Relaxed point defects in Ti6Zn7 (R-3m)

Each is one defect in a periodic cell, named by the atoms that it adds and removes. Nearby atoms may have rearranged, and its site needn't be the most stable one. Unless it was free, the lattice is the bulk crystal's, which may come from another functional.

One Ti vacancy (Ti47Zn56, net moment 3.3 μB), relaxed in r2SCAN:
103
Lattice="4.9986 -8.6579 0 -9.9972 0 0 19.9945 -11.5438 -18.1834" pbc="T T T"
Zn 19.989 -20.193 -18.177
Zn 12.493 -15.866 -18.179
Zn 17.492 -15.866 -18.179
Ti 14.993 -17.311 -17.699
Ti 19.992 -17.306 -17.702
Ti 12.49 -12.976 -17.693
Ti 17.496 -12.977 -17.698
Zn 12.493 -17.324 -16.1
Zn 17.492 -17.323 -16.102
Zn 11.227 -15.133 -16.102
Zn 13.757 -15.133 -16.099
Zn 16.228 -15.133 -16.099
Zn 18.757 -15.132 -16.103
Zn 9.993 -12.993 -16.104
Zn 14.993 -12.994 -16.1
Zn 8.729 -10.803 -16.104
Zn 11.257 -10.803 -16.105
Zn 13.727 -10.801 -16.102
Zn 16.258 -10.802 -16.103
Ti 14.993 -17.306 -14.846
Ti 19.991 -17.305 -14.846
Ti 12.492 -12.975 -14.85
Ti 17.491 -12.975 -14.847
Ti 14.994 -11.531 -13.651
Ti 12.495 -15.859 -13.646
Ti 17.493 -15.861 -13.645
Ti 9.993 -14.418 -13.614
Ti 14.994 -14.415 -13.62
Ti 9.994 -11.531 -13.646
Ti 7.494 -10.089 -13.606
Ti 12.496 -10.09 -13.616
Ti 7.49 -12.969 -12.401
Ti 12.495 -12.97 -12.416
Ti 4.998 -8.651 -12.399
Ti 9.993 -8.642 -12.404
Zn 8.726 -15.149 -11.161
Zn 11.256 -15.147 -11.165
Zn 13.725 -15.138 -11.17
Zn 16.256 -15.144 -11.16
Zn 9.991 -12.962 -11.176
Zn 14.993 -12.955 -11.159
Zn 8.756 -10.814 -11.153
Zn 11.233 -10.821 -11.177
Zn 13.756 -10.818 -11.155
Zn 12.493 -8.629 -11.158
Zn 6.23 -10.816 -11.149
Zn 7.494 -8.627 -11.144
Ti 12.481 -12.969 -9.564
Ti 9.988 -8.65 -9.577
Ti 7.507 -12.949 -9.545
Ti 5 -8.654 -9.545
Zn 9.985 -14.419 -9.086
Zn 12.465 -10.083 -9.072
Zn -0.003 -5.766 -9.071
Zn 7.535 -10.06 -9.04
Ti 10.01 -11.56 -8.693
Ti 5.008 -11.524 -8.61
Ti 2.463 -7.216 -8.61
Ti 7.488 -7.179 -8.625
Zn 2.479 -11.545 -7.008
Zn 7.598 -11.472 -6.977
Zn 1.073 -9.426 -6.994
Zn 3.748 -9.363 -7.015
Zn 6.286 -9.339 -7.008
Zn -0.077 -7.285 -7.013
Zn 4.982 -7.229 -7.016
Zn -1.262 -5.03 -7.005
Zn 1.263 -5.019 -7.008
Zn 3.73 -5.017 -7.011
Zn 6.255 -5.032 -7.008
Zn 10.025 -11.592 -5.799
Ti 5.016 -11.504 -5.766
Ti 2.459 -7.222 -5.77
Ti 7.46 -7.165 -5.737
Ti 2.495 -10.094 -4.554
Ti -0.004 -5.775 -4.559
Ti 5.003 -5.796 -4.553
Ti 7.456 -10.092 -4.516
Ti 5.003 -8.661 -4.537
Ti 0.014 -8.622 -4.506
Ti -2.481 -4.355 -4.524
Ti 2.486 -4.326 -4.527
Ti -2.501 -7.206 -3.318
Ti 2.487 -7.209 -3.313
Ti 0.002 -2.872 -3.31
Ti -5 -2.877 -3.225
Zn -1.265 -9.384 -2.069
Zn 1.26 -9.384 -2.071
Zn 3.729 -9.381 -2.077
Zn 6.26 -9.379 -2.066
Zn -0.004 -7.19 -2.066
Zn 4.992 -7.192 -2.076
Zn -3.767 -5.052 -2.077
Zn -1.236 -5.052 -2.072
Zn 1.232 -5.052 -2.075
Zn 3.762 -5.05 -2.08
Zn -2.505 -2.864 -2.079
Zn 2.5 -2.863 -2.071
Ti -2.502 -7.207 -0.477
Ti 2.494 -7.207 -0.477
Ti -5.001 -2.88 -0.458
Ti -0.003 -2.88 -0.476
Zn 4.993 -8.649 0.001

One Zn vacancy (Ti48Zn55, net moment 0.6 μB), relaxed in r2SCAN:
103
Lattice="4.9986 -8.6579 0 -9.9972 0 0 19.9945 -11.5438 -18.1834" pbc="T T T"
Zn 15.004 -20.195 -18.175
Zn 17.494 -15.883 -18.175
Zn 14.941 -11.512 -18.124
Ti 15.012 -17.325 -17.694
Ti 20.01 -17.275 -17.719
Ti 12.469 -13.021 -17.719
Ti 17.488 -12.983 -17.698
Zn 17.557 -17.399 -16.117
Zn 12.494 -17.34 -16.107
Zn 18.761 -15.152 -16.107
Zn 11.235 -15.144 -16.104
Zn 13.766 -15.137 -16.107
Zn 16.235 -15.145 -16.108
Zn 10.006 -13 -16.107
Zn 14.961 -12.962 -16.104
Zn 8.736 -10.816 -16.108
Zn 11.35 -10.835 -16.117
Zn 16.207 -10.804 -16.104
Ti 15.031 -17.336 -14.877
Ti 19.999 -17.32 -14.859
Ti 12.503 -12.988 -14.859
Ti 17.471 -12.973 -14.875
Ti 12.501 -15.875 -13.66
Ti 17.511 -15.892 -13.663
Ti 10.022 -11.548 -13.663
Ti 10.002 -14.432 -13.633
Ti 14.991 -14.411 -13.636
Ti 15.033 -11.565 -13.62
Ti 7.479 -10.106 -13.636
Ti 12.474 -10.088 -13.608
Ti 7.491 -12.983 -12.422
Ti 12.491 -12.991 -12.427
Ti 4.999 -8.651 -12.427
Ti 10.005 -8.663 -12.427
Zn 8.733 -15.159 -11.174
Zn 11.263 -15.16 -11.174
Zn 13.733 -15.162 -11.177
Zn 16.261 -15.161 -11.18
Zn 9.997 -12.971 -11.174
Zn 14.994 -12.971 -11.165
Zn 6.234 -10.829 -11.165
Zn 8.764 -10.83 -11.18
Zn 11.233 -10.833 -11.166
Zn 13.761 -10.831 -11.167
Zn 7.501 -8.641 -11.177
Zn 12.499 -8.64 -11.166
Ti 7.497 -12.987 -9.573
Ti 12.496 -12.989 -9.574
Ti 5 -8.657 -9.574
Ti 9.998 -8.658 -9.576
Zn 9.998 -14.43 -9.095
Zn 14.996 -14.431 -9.096
Zn 2.502 -10.102 -9.093
Zn 7.499 -10.1 -9.096
Ti 4.997 -11.543 -8.609
Ti 9.996 -11.543 -8.616
Ti 2.498 -7.214 -8.616
Ti 7.497 -7.214 -8.616
Zn 2.496 -11.56 -7.016
Zn 7.497 -11.559 -7.016
Zn 1.232 -9.369 -7.017
Zn 3.762 -9.369 -7.016
Zn 6.233 -9.37 -7.017
Zn 8.761 -9.37 -7.016
Zn -0.002 -7.232 -7.016
Zn 4.997 -7.231 -7.016
Zn -1.266 -5.042 -7.017
Zn 1.263 -5.042 -7.016
Zn 3.732 -5.041 -7.016
Zn 6.261 -5.041 -7.016
Ti 4.997 -11.543 -5.765
Ti 9.995 -11.541 -5.763
Ti 2.496 -7.214 -5.763
Ti 7.496 -7.214 -5.763
Ti 2.496 -10.099 -4.563
Ti 7.494 -10.098 -4.556
Ti -0.005 -5.77 -4.556
Ti 4.996 -5.771 -4.557
Ti -0.003 -8.656 -4.519
Ti 4.993 -8.656 -4.533
Ti -2.504 -4.325 -4.533
Ti 2.497 -4.328 -4.528
Ti -2.503 -7.213 -3.316
Ti 2.492 -7.218 -3.312
Ti -4.999 -2.878 -3.312
Ti -0.008 -2.881 -3.331
Zn -1.268 -9.384 -2.051
Zn 1.259 -9.385 -2.058
Zn 3.729 -9.385 -2.069
Zn 6.255 -9.391 -2.083
Zn -0.006 -7.196 -2.051
Zn 4.994 -7.196 -2.071
Zn -3.768 -5.056 -2.071
Zn -1.237 -5.05 -2.083
Zn 1.234 -5.057 -2.078
Zn 3.763 -5.058 -2.076
Zn -2.504 -2.865 -2.069
Zn 2.497 -2.869 -2.078
Ti -2.504 -7.212 -0.475
Ti 2.482 -7.219 -0.455
Ti -5.004 -2.869 -0.455
Ti 0 -2.886 -0.475
Zn -7.487 -4.335 0.002
